Relaxed point defects in In3AlO6 (R3)

Each is one defect in a periodic cell, named by the atoms that it adds and removes. Nearby atoms may have rearranged, and its site needn't be the most stable one. Unless it was free, the lattice is the bulk crystal's, which may come from another functional.

In in place of one O atom (Al8In25O47, charge +1), loosely relaxed in r2SCAN:
80
Lattice="-5.3265 -9.2257 0 -10.6529 0 0 -5.3265 -3.0752 -9.3814" pbc="T T T"
Al -10.613 -9.11 -9.168
Al -15.971 -9.215 -9.135
Al -13.257 -4.677 -9.109
Al -8.054 -4.614 -9.109
In -5.425 -2.939 -8.825
O -9.516 -10.306 -8.319
O -9.957 -7.615 -8.253
O -12.594 -3.087 -8.275
O -15.004 -10.532 -8.188
O -17.594 -9.359 -8.217
O -12.25 -9.423 -8.214
O -15.295 -7.733 -8.192
O -12.274 -6.002 -8.221
O -6.986 -5.917 -8.183
O -14.846 -4.991 -8.158
O -9.676 -4.807 -8.214
O -7.519 -3.067 -8.235
In -13.294 -7.713 -7.46
In -7.997 -7.665 -7.483
In -10.598 -3.068 -7.463
In -18.568 -10.692 -6.788
In -13.142 -10.844 -6.672
In -15.971 -6.214 -6.678
In -10.644 -6.156 -6.685
In -4.501 -3.332 -6.509
O -16.763 -11.064 -5.784
O -13.911 -9.069 -5.769
O -8.7 -9.034 -5.758
O -17.157 -7.669 -5.772
O -11.782 -7.644 -5.729
O -14.081 -6.455 -5.748
O -8.768 -6.449 -5.746
O -11.269 -4.408 -5.724
O -9.097 -3.021 -5.734
O -6.073 -1.911 -5.476
O -5.924 -4.537 -5.432
In -15.908 -9.252 -5.233
In -10.644 -9.24 -4.989
In -13.245 -4.582 -5.001
In -8.004 -4.649 -5.001
Al -13.289 -7.678 -4.478
Al -7.989 -7.716 -4.467
Al -10.613 -3.085 -4.464
Al -5.51 -3.064 -4.044
O -7.016 -9.087 -3.608
O -14.994 -7.836 -3.625
O -9.957 -1.53 -3.598
O -12.349 -9.008 -3.466
O -9.641 -7.886 -3.515
O -7.327 -6.208 -3.482
O -12.647 -6.135 -3.532
O -9.658 -4.426 -3.503
O -12.25 -3.221 -3.471
O -4.338 -4.299 -3.366
O -7.11 -3.281 -3.36
O -4.656 -1.568 -3.409
In -10.654 -6.152 -2.793
In -5.32 -6.107 -2.824
In -8.038 -1.494 -2.714
In -2.653 -1.537 -2.735
In -15.996 -9.195 -2.302
In -10.662 -9.206 -1.969
In -13.286 -4.589 -1.972
In -8.027 -4.621 -1.938
O -14.509 -6.073 -1.177
O -8.789 -9.506 -1.093
O -11.343 -7.45 -1.069
O -9.188 -6.083 -1.053
O -6.132 -4.897 -1.064
O -8.693 -2.836 -1.052
O -6.524 -1.467 -1.06
O -14.272 -9.446 -0.998
O -6.028 -7.601 -1.004
O -11.439 -4.876 -1.05
O -3.299 -2.834 -1.018
O -11.703 -1.35 -0.959
In -13.298 -7.637 -0.404
In -5.312 -3.057 -0.363
In -8.076 -7.664 -0.335
In -10.642 -3.095 -0.314

In in place of one O atom (Al8In25O47, charge +3), loosely relaxed in r2SCAN:
80
Lattice="-5.3265 -9.2257 0 -10.6529 0 0 -5.3265 -3.0752 -9.3814" pbc="T T T"
Al -10.648 -9.228 -9.154
Al -15.961 -9.211 -9.14
Al -13.303 -4.608 -9.15
Al -7.968 -4.635 -9.14
O -15.02 -10.6 -8.266
O -12.308 -9.438 -8.252
O -15.31 -7.677 -8.299
O -12.292 -5.947 -8.264
O -14.992 -4.744 -8.327
O -9.968 -7.711 -8.229
O -7.002 -5.984 -8.246
O -9.634 -4.802 -8.231
O -7.31 -3.089 -8.205
O -9.707 -10.509 -8.094
O -17.569 -9.393 -8.149
O -12.658 -3.108 -8.147
In -13.303 -7.685 -7.741
In -5.336 -3.075 -7.458
In -7.993 -7.675 -7.445
In -10.63 -3.102 -7.449
In -16.018 -6.121 -6.786
In -13.328 -10.746 -6.707
In -10.651 -6.169 -6.719
In -18.616 -10.763 -6.556
O -14.075 -6.221 -6.042
O -14.089 -8.92 -5.916
O -11.846 -7.694 -5.828
O -17.12 -7.599 -5.754
O -6.009 -4.396 -5.775
O -16.752 -11.074 -5.721
O -11.519 -11.009 -5.665
O -8.645 -8.995 -5.729
O -8.812 -6.446 -5.727
O -11.311 -4.434 -5.738
O -14.523 -2.976 -5.732
O -9.129 -2.999 -5.722
In -15.996 -9.236 -5.065
In -10.604 -9.237 -5.084
In -7.971 -4.644 -5.071
In -13.292 -4.52 -5.074
Al -13.473 -7.458 -4.986
Al -7.972 -7.697 -4.454
Al -10.616 -3.092 -4.459
Al -5.316 -3.104 -4.459
O -14.879 -7.765 -3.679
O -12.645 -6.306 -3.623
O -6.972 -9.053 -3.532
O -9.704 -7.927 -3.519
O -7.337 -6.202 -3.508
O -4.285 -4.458 -3.549
O -9.618 -4.398 -3.507
O -6.904 -3.405 -3.502
O -12.272 -3.318 -3.522
O -9.974 -1.528 -3.508
O -4.643 -1.548 -3.524
In -10.61 -6.13 -2.829
In -5.345 -6.139 -2.783
In -7.975 -1.789 -2.84
In -2.618 -1.597 -2.8
In -12.98 -8.338 -2.701
In -16.035 -9.281 -1.971
In -7.983 -4.712 -1.983
In -13.333 -4.629 -1.992
In -10.472 -9.346 -1.92
O -11.526 -7.599 -1.207
O -8.665 -9.527 -1.057
O -14.107 -9.342 -1.089
O -5.986 -7.494 -1.085
O -14.441 -6.166 -1.087
O -9.201 -6.172 -1.078
O -11.457 -4.968 -1.112
O -8.655 -2.885 -1.082
O -3.367 -2.871 -1.092
O -11.82 -1.546 -1.083
O -6.502 -1.484 -1.086
O -6.113 -4.919 -1.049
In -10.651 -3.115 -0.416
In -5.312 -3.088 -0.359
In -7.95 -7.708 -0.337
In -13.356 -7.626 -0.005

In in place of one O atom (Al8In25O47, charge +5), loosely relaxed in r2SCAN:
80
Lattice="-5.3265 -9.2257 0 -10.6529 0 0 -5.3265 -3.0752 -9.3814" pbc="T T T"
In -18.62 -10.809 -9.217
Al -10.645 -9.255 -9.149
Al -15.937 -9.203 -9.109
Al -13.286 -4.695 -9.076
Al -7.974 -4.634 -9.139
O -15.025 -10.623 -8.28
O -12.297 -9.466 -8.274
O -15.309 -7.684 -8.274
O -9.928 -7.746 -8.274
O -12.243 -5.995 -8.273
O -14.995 -4.713 -8.348
O -6.996 -5.986 -8.247
O -9.638 -4.819 -8.244
O -7.305 -3.096 -8.215
O -9.703 -10.527 -8.089
O -17.528 -9.418 -8.105
O -12.646 -3.21 -8.093
In -13.292 -7.721 -7.785
In -7.975 -7.679 -7.451
In -10.595 -3.127 -7.428
In -5.349 -3.081 -7.431
In -16.01 -6.111 -6.771
In -13.332 -10.77 -6.72
In -10.632 -6.183 -6.724
In -18.591 -10.775 -6.446
O -14.033 -6.205 -6.119
O -14.05 -8.953 -5.902
O -11.821 -7.743 -5.871
O -16.717 -11.084 -5.71
O -8.616 -8.986 -5.734
O -17.11 -7.582 -5.742
O -8.809 -6.451 -5.723
O -11.299 -4.453 -5.72
O -6.007 -4.4 -5.734
O -9.127 -3.01 -5.719
O -3.89 -2.964 -5.704
O -11.545 -11.008 -5.643
In -10.563 -9.255 -5.159
In -15.983 -9.227 -5.102
Al -13.432 -7.454 -5.076
In -7.983 -4.637 -5.059
In -13.293 -4.513 -5.093
Al -7.975 -7.696 -4.465
Al -10.609 -3.097 -4.457
Al -5.345 -3.089 -4.433
O -14.876 -7.689 -3.814
O -12.561 -6.328 -3.754
O -6.969 -9.054 -3.551
O -9.755 -7.95 -3.538
O -7.39 -6.203 -3.497
O -4.266 -4.456 -3.53
O -9.611 -4.361 -3.469
O -6.925 -3.376 -3.46
O -12.283 -3.292 -3.528
O -9.933 -1.485 -3.521
O -4.701 -1.514 -3.52
In -10.564 -6.123 -2.849
In -5.413 -6.09 -2.837
In -2.66 -1.569 -2.813
In -8.067 -1.837 -2.697
In -13.365 -7.696 -2.423
In -16.089 -9.311 -1.977
In -7.984 -4.732 -1.951
In -13.312 -4.537 -1.974
In -10.498 -9.32 -1.916
O -14.062 -9.335 -1.289
O -11.595 -7.652 -1.276
O -14.309 -6.248 -1.16
O -8.673 -9.52 -1.074
O -5.947 -7.487 -1.126
O -9.212 -6.197 -1.071
O -11.458 -5.001 -1.112
O -6.074 -4.943 -1.065
O -3.389 -2.836 -1.098
O -11.838 -1.577 -1.095
O -6.545 -1.477 -1.136
O -8.658 -2.944 -0.982
In -7.933 -7.723 -0.351
In -10.676 -3.134 -0.388
In -5.312 -3.093 -0.376

In in place of one O atom (Al8In25O47, charge -1), loosely relaxed in r2SCAN:
80
Lattice="-5.3265 -9.2257 0 -10.6529 0 0 -5.3265 -3.0752 -9.3814" pbc="T T T"
Al -13.334 -4.6 -9.263
Al -15.986 -9.228 -9.155
Al -10.671 -9.183 -9.208
Al -7.982 -4.598 -9.123
O -9.673 -10.507 -8.311
O -9.97 -7.676 -8.264
O -12.619 -3.138 -8.251
O -14.979 -10.546 -8.199
O -17.639 -9.425 -8.212
O -12.275 -9.437 -8.207
O -15.356 -7.705 -8.228
O -6.984 -5.915 -8.186
O -14.924 -4.796 -8.163
O -9.631 -4.813 -8.235
O -7.333 -3.079 -8.177
O -12.418 -5.956 -8.144
In -13.386 -7.829 -7.471
In -7.954 -7.678 -7.528
In -10.613 -3.071 -7.458
In -5.316 -3.021 -7.5
In -13.268 -10.8 -6.669
In -18.706 -10.658 -6.73
In -10.526 -6.248 -6.703
In -16.052 -6.137 -6.659
In -13.188 -4.922 -6.393
O -16.737 -11.082 -5.77
O -8.748 -8.876 -5.793
O -17.142 -7.675 -5.769
O -11.831 -7.612 -5.77
O -14.228 -6.662 -5.795
O -8.682 -6.408 -5.783
O -11.104 -4.472 -5.789
O -11.392 -11.047 -5.695
O -13.968 -9.116 -5.693
O -5.965 -4.327 -5.679
O -9.095 -2.99 -5.705
In -15.963 -9.254 -5.045
In -10.662 -9.192 -4.98
In -8 -4.619 -5.04
In -13.671 -3.109 -4.746
Al -7.974 -7.664 -4.478
Al -10.579 -3.114 -4.454
Al -13.332 -7.647 -4.435
Al -5.648 -2.996 -4.256
O -12.351 -8.973 -3.495
O -6.99 -8.952 -3.517
O -14.988 -7.861 -3.515
O -9.626 -7.849 -3.508
O -12.682 -6.213 -3.468
O -7.305 -6.126 -3.543
O -9.636 -4.45 -3.507
O -7.19 -3.232 -3.463
O -10.011 -1.526 -3.516
O -4.504 -4.188 -3.403
O -4.88 -1.502 -3.399
O -12.072 -3.261 -3.328
In -10.698 -6.145 -2.806
In -5.321 -6.107 -2.815
In -8.056 -1.448 -2.791
In -2.672 -1.409 -2.682
In -13.286 -4.628 -2.103
In -15.997 -9.166 -2.005
In -10.708 -9.196 -1.951
In -8.045 -4.613 -1.964
O -14.131 -9.471 -1.063
O -6.053 -7.416 -1.088
O -9.181 -6.103 -1.052
O -14.515 -6.032 -1.111
O -8.735 -2.832 -1.062
O -6.527 -1.51 -1.052
O -8.827 -9.483 -1.01
O -11.36 -7.471 -1.022
O -11.478 -4.915 -1.032
O -6.172 -4.838 -1.039
O -3.284 -2.866 -1.046
O -11.804 -1.387 -0.98
In -13.341 -7.642 -0.388
In -10.697 -3.084 -0.375
In -5.269 -3.053 -0.399
In -7.996 -7.675 -0.336

In in place of one O atom (Al8In25O47, charge -3), loosely relaxed in r2SCAN:
80
Lattice="-5.3265 -9.2257 0 -10.6529 0 0 -5.3265 -3.0752 -9.3814" pbc="T T T"
Al -10.615 -9.184 -9.175
Al -7.947 -4.637 -9.165
Al -15.941 -9.271 -9.111
Al -13.356 -4.636 -9.095
O -12.258 -9.428 -8.271
O -9.655 -10.415 -8.151
O -17.633 -9.42 -8.21
O -15.376 -7.763 -8.224
O -9.991 -7.645 -8.248
O -12.31 -5.968 -8.235
O -7.026 -5.994 -8.238
O -9.587 -4.763 -8.211
O -7.229 -3.1 -8.243
O -14.891 -10.57 -8.15
O -14.963 -5.074 -8.113
O -12.667 -3.103 -8.107
In -13.336 -7.703 -7.695
In -5.168 -3.137 -7.73
In -8.025 -7.715 -7.489
In -10.645 -3.045 -7.508
In -13.22 -10.759 -6.695
In -18.684 -10.69 -6.661
In -16.046 -6.193 -6.662
In -10.642 -6.137 -6.74
O -14.067 -6.272 -5.994
O -14.011 -8.938 -5.884
O -11.826 -7.622 -5.894
O -6.037 -4.374 -5.858
O -14.531 -3.005 -5.869
O -16.796 -11.044 -5.807
O -17.199 -7.695 -5.799
O -8.793 -6.432 -5.784
O -11.291 -4.377 -5.799
O -11.437 -11.003 -5.686
O -8.779 -8.994 -5.689
O -9.114 -2.964 -5.703
In -13.296 -4.506 -5.161
In -15.958 -9.26 -5.058
In -7.98 -4.641 -5.103
Al -13.369 -7.425 -4.878
In -10.76 -9.173 -4.819
Al -5.306 -3.097 -4.557
Al -7.979 -7.705 -4.47
Al -10.681 -3.111 -4.501
O -14.991 -7.679 -3.846
O -12.598 -6.04 -3.726
O -7.302 -6.187 -3.575
O -4.309 -4.44 -3.631
O -6.886 -3.49 -3.558
O -12.333 -3.282 -3.59
O -6.962 -9.011 -3.526
O -9.523 -7.81 -3.452
O -9.663 -4.429 -3.534
O -4.576 -1.657 -3.518
O -10.221 -1.62 -3.536
In -8.097 -1.896 -2.999
In -5.317 -6.132 -2.799
In -2.586 -1.533 -2.813
In -12.986 -8.627 -2.743
In -10.659 -6.201 -2.737
In -13.322 -4.605 -2.087
In -15.877 -9.295 -1.973
In -7.973 -4.695 -2.032
In -10.541 -9.32 -1.882
O -5.97 -7.478 -1.124
O -14.499 -5.977 -1.05
O -11.466 -4.931 -1.114
O -6.132 -4.88 -1.066
O -8.684 -2.906 -1.082
O -3.35 -2.868 -1.088
O -11.811 -1.543 -1.078
O -8.679 -9.523 -1.041
O -9.087 -6.059 -0.988
O -11.118 -7.504 -0.89
O -6.514 -1.444 -0.896
In -7.928 -7.696 -0.364
In -10.651 -3.136 -0.35
In -5.318 -3.057 -0.386
In -13.328 -7.692 -0.318
O -9.29 -0.29 -0.331

In in place of one O atom (Al8In25O47, charge +2, atomic moments summing to 0.8 μB), loosely relaxed in r2SCAN:
80
Lattice="-5.3265 -9.2257 0 -10.6529 0 0 -5.3265 -3.0752 -9.3814" pbc="T T T"
Al -10.634 -9.146 -9.157
Al -15.97 -9.214 -9.135
Al -13.25 -4.65 -9.111
Al -8.054 -4.623 -9.111
In -5.413 -3.003 -8.923
O -9.606 -10.473 -8.285
O -12.595 -3.072 -8.272
O -14.991 -10.537 -8.183
O -17.619 -9.359 -8.225
O -12.264 -9.433 -8.217
O -15.299 -7.694 -8.194
O -9.969 -7.657 -8.238
O -12.301 -5.981 -8.205
O -6.975 -5.915 -8.199
O -14.922 -4.797 -8.15
O -9.667 -4.814 -8.206
O -7.414 -3.091 -8.225
In -13.291 -7.717 -7.46
In -8 -7.642 -7.481
In -10.597 -3.076 -7.461
In -18.521 -10.664 -6.759
In -13.142 -10.843 -6.672
In -15.983 -6.186 -6.669
In -10.646 -6.157 -6.673
In -4.46 -3.265 -6.456
O -16.732 -11.06 -5.782
O -13.903 -9.058 -5.774
O -8.709 -9.022 -5.777
O -17.157 -7.664 -5.782
O -14.085 -6.426 -5.765
O -11.788 -7.636 -5.724
O -8.768 -6.442 -5.747
O -11.279 -4.402 -5.726
O -9.087 -3.029 -5.746
O -5.922 -4.495 -5.469
O -6.034 -1.914 -5.527
In -15.897 -9.237 -5.251
In -10.644 -9.231 -4.987
In -13.23 -4.609 -4.972
In -8.001 -4.648 -4.996
Al -13.287 -7.683 -4.477
Al -7.99 -7.712 -4.471
Al -10.607 -3.083 -4.462
Al -5.513 -3.069 -4.041
O -7.027 -9.1 -3.63
O -14.993 -7.823 -3.636
O -9.942 -1.531 -3.604
O -12.345 -9.018 -3.47
O -9.636 -7.89 -3.511
O -7.322 -6.201 -3.489
O -12.653 -6.148 -3.514
O -9.659 -4.421 -3.495
O -12.259 -3.23 -3.478
O -4.329 -4.318 -3.39
O -7.112 -3.274 -3.36
O -4.664 -1.573 -3.412
In -10.649 -6.157 -2.789
In -5.325 -6.113 -2.805
In -8.037 -1.492 -2.705
In -2.66 -1.546 -2.739
In -16.003 -9.193 -2.349
In -10.653 -9.212 -1.965
In -13.302 -4.605 -1.954
In -8.031 -4.61 -1.933
O -8.78 -9.513 -1.068
O -11.329 -7.459 -1.059
O -14.515 -6.093 -1.117
O -11.451 -4.895 -1.051
O -6.135 -4.903 -1.062
O -6.525 -1.466 -1.053
O -14.281 -9.436 -1.008
O -6.037 -7.611 -1.024
O -9.187 -6.072 -1.043
O -8.702 -2.826 -1.009
O -3.31 -2.844 -1.016
O -11.697 -1.366 -0.992
In -13.283 -7.651 -0.399
In -8.074 -7.662 -0.338
In -10.66 -3.115 -0.34
In -5.322 -3.069 -0.344

In in place of one O atom (Al8In25O47, charge +4, atomic moments summing to 0.7 μB), loosely relaxed in r2SCAN:
80
Lattice="-5.3265 -9.2257 0 -10.6529 0 0 -5.3265 -3.0752 -9.3814" pbc="T T T"
In -18.642 -10.76 -9.244
Al -10.668 -9.257 -9.151
Al -15.955 -9.221 -9.14
Al -13.312 -4.648 -9.118
Al -7.972 -4.644 -9.141
O -15.023 -10.622 -8.28
O -12.315 -9.451 -8.272
O -15.318 -7.69 -8.291
O -9.926 -7.746 -8.288
O -12.267 -5.974 -8.287
O -15.007 -4.736 -8.328
O -6.999 -5.989 -8.249
O -9.639 -4.818 -8.242
O -7.312 -3.095 -8.218
O -9.716 -10.508 -8.08
O -17.542 -9.405 -8.096
O -12.663 -3.171 -8.086
In -13.308 -7.701 -7.767
In -7.979 -7.67 -7.441
In -10.61 -3.122 -7.43
In -5.352 -3.082 -7.436
In -16.012 -6.119 -6.778
In -13.335 -10.759 -6.725
In -10.642 -6.182 -6.733
In -18.603 -10.764 -6.464
O -14.04 -6.217 -6.096
O -14.069 -8.94 -5.92
O -11.826 -7.733 -5.867
O -16.729 -11.08 -5.707
O -11.536 -11.017 -5.66
O -8.639 -8.984 -5.727
O -17.118 -7.584 -5.738
O -8.816 -6.445 -5.726
O -11.292 -4.45 -5.724
O -6.012 -4.404 -5.745
O -9.126 -2.999 -5.721
O -3.885 -2.972 -5.715
In -10.587 -9.253 -5.125
In -15.991 -9.227 -5.089
In -7.982 -4.635 -5.057
In -13.284 -4.518 -5.095
Al -13.438 -7.465 -5.035
Al -7.979 -7.692 -4.458
Al -10.606 -3.087 -4.451
Al -5.333 -3.102 -4.442
O -14.891 -7.724 -3.772
O -12.587 -6.298 -3.706
O -6.981 -9.055 -3.539
O -9.742 -7.93 -3.53
O -7.372 -6.197 -3.499
O -4.274 -4.463 -3.545
O -9.609 -4.363 -3.486
O -6.915 -3.369 -3.472
O -12.274 -3.302 -3.526
O -9.937 -1.483 -3.51
O -4.683 -1.528 -3.524
In -10.573 -6.105 -2.844
In -5.383 -6.126 -2.832
In -7.991 -1.756 -2.765
In -2.648 -1.589 -2.801
In -13.218 -7.946 -2.499
In -16.081 -9.31 -1.963
In -7.968 -4.694 -1.968
In -13.324 -4.598 -1.995
In -10.495 -9.303 -1.929
O -11.53 -7.598 -1.18
O -14.3 -6.338 -1.242
O -8.684 -9.533 -1.071
O -14.102 -9.364 -1.115
O -5.968 -7.493 -1.106
O -9.192 -6.17 -1.08
O -11.461 -4.982 -1.117
O -6.055 -4.941 -1.077
O -3.377 -2.872 -1.102
O -11.838 -1.569 -1.086
O -6.52 -1.456 -1.107
O -8.657 -2.9 -1.04
In -7.951 -7.722 -0.355
In -10.665 -3.129 -0.403
In -5.311 -3.086 -0.378

In in place of one O atom (Al8In25O47, charge -2, atomic moments summing to 0.7 μB), loosely relaxed in r2SCAN:
80
Lattice="-5.3265 -9.2257 0 -10.6529 0 0 -5.3265 -3.0752 -9.3814" pbc="T T T"
Al -10.62 -9.176 -9.167
Al -7.954 -4.638 -9.161
Al -15.932 -9.269 -9.108
Al -13.361 -4.631 -9.11
O -12.266 -9.418 -8.27
O -12.306 -5.964 -8.256
O -17.624 -9.42 -8.197
O -15.36 -7.757 -8.232
O -9.985 -7.638 -8.245
O -7.03 -6 -8.239
O -9.604 -4.757 -8.22
O -7.232 -3.096 -8.243
O -14.888 -10.571 -8.146
O -9.653 -10.407 -8.138
O -14.965 -5.069 -8.126
O -12.66 -3.108 -8.114
In -13.331 -7.694 -7.704
In -5.171 -3.135 -7.723
In -8.023 -7.717 -7.482
In -10.646 -3.042 -7.498
In -13.219 -10.759 -6.696
In -16.046 -6.183 -6.688
In -10.639 -6.141 -6.747
In -18.686 -10.7 -6.647
O -14.077 -6.275 -6.001
O -14.021 -8.941 -5.884
O -11.83 -7.624 -5.903
O -6.038 -4.378 -5.857
O -14.528 -3.012 -5.855
O -16.804 -11.053 -5.798
O -17.172 -7.685 -5.787
O -8.785 -6.432 -5.785
O -11.303 -4.397 -5.794
O -11.435 -11.002 -5.691
O -8.756 -8.991 -5.688
O -9.122 -2.971 -5.703
In -15.957 -9.269 -5.053
In -7.977 -4.644 -5.101
In -13.304 -4.525 -5.147
Al -13.379 -7.438 -4.907
In -10.744 -9.172 -4.841
Al -5.311 -3.097 -4.554
Al -7.961 -7.7 -4.467
Al -10.693 -3.124 -4.499
O -14.944 -7.701 -3.815
O -12.608 -6.105 -3.712
O -7.284 -6.179 -3.577
O -4.312 -4.452 -3.627
O -6.898 -3.462 -3.558
O -12.343 -3.307 -3.584
O -6.953 -9.018 -3.519
O -9.509 -7.809 -3.451
O -9.659 -4.431 -3.536
O -10.24 -1.624 -3.534
O -4.578 -1.647 -3.513
In -8.11 -1.854 -3.03
In -5.314 -6.137 -2.788
In -2.586 -1.547 -2.807
In -13.007 -8.6 -2.721
In -10.648 -6.198 -2.734
In -13.326 -4.608 -2.073
In -15.899 -9.309 -1.955
In -7.967 -4.682 -2.034
In -10.526 -9.299 -1.9
O -5.974 -7.473 -1.121
O -3.853 -5.98 -1.052
O -11.465 -4.934 -1.112
O -6.131 -4.871 -1.066
O -8.686 -2.892 -1.102
O -3.361 -2.868 -1.089
O -11.823 -1.559 -1.075
O -8.678 -9.521 -1.044
O -9.081 -6.052 -0.996
O -11.104 -7.506 -0.887
O -6.52 -1.438 -0.945
In -7.931 -7.693 -0.36
In -10.648 -3.137 -0.357
In -5.326 -3.045 -0.39
In -13.326 -7.687 -0.291
O -9.297 -0.278 -0.331
